Relaxed structures from a DFT study of the gas-phase reaction MoCl5 + Si(NH2)(OSiH3)3 → Mo(NH2)Cl4 + SiCl(OSiH3)3; second reactant: a molecular model of an amino group on oxide, surface modeled: silicon oxynitride

They can include metastable forms and fragments. Learned potentials proposed many of the starting structures.

A free molecule (4 Cl, 2 H, 1 Mo and 1 N atoms, doublet), relaxed in ωB97X-D3(BJ):
8
pbc="F F F"
Mo 0.27 0.562 0.045
Cl -1.412 1.343 -1.314
Cl 1.807 1.012 -1.512
Cl 1.843 -0.437 1.39
Cl -0.446 1.831 1.741
N -0.533 -1.114 -0.09
H -1.372 -1.266 -0.635
H -0.157 -1.931 0.375

The reactants' complex (5 Cl, 11 H, 1 Mo, 1 N, 3 O and 4 Si atoms, doublet), relaxed in ωB97X-D3(BJ):
25
pbc="F F F"
Mo 0.976 2.783 -0.648
Cl 1.523 4.273 -2.221
Cl -1.265 3.095 -0.575
Cl 0.656 1.147 -2.269
Cl 3.01 1.897 -0.208
Cl 1.266 4.334 1.026
N 0.43 1.363 1.037
H -0.32 1.833 1.541
H 1.235 1.374 1.661
Si -0.037 -0.32 0.707
O -1.376 -0.325 -0.171
Si -2.185 -0.518 -1.595
H -2.493 0.8 -2.188
H -1.387 -1.347 -2.526
H -3.448 -1.224 -1.263
O 1.224 -1.066 0.073
Si 2.041 -1.724 -1.199
H 3.085 -0.79 -1.67
H 2.674 -2.969 -0.696
H 1.098 -2.058 -2.29
O -0.367 -0.942 2.167
Si -1.368 -2.139 2.705
H -2.71 -1.576 2.989
H -1.482 -3.198 1.669
H -0.782 -2.701 3.944
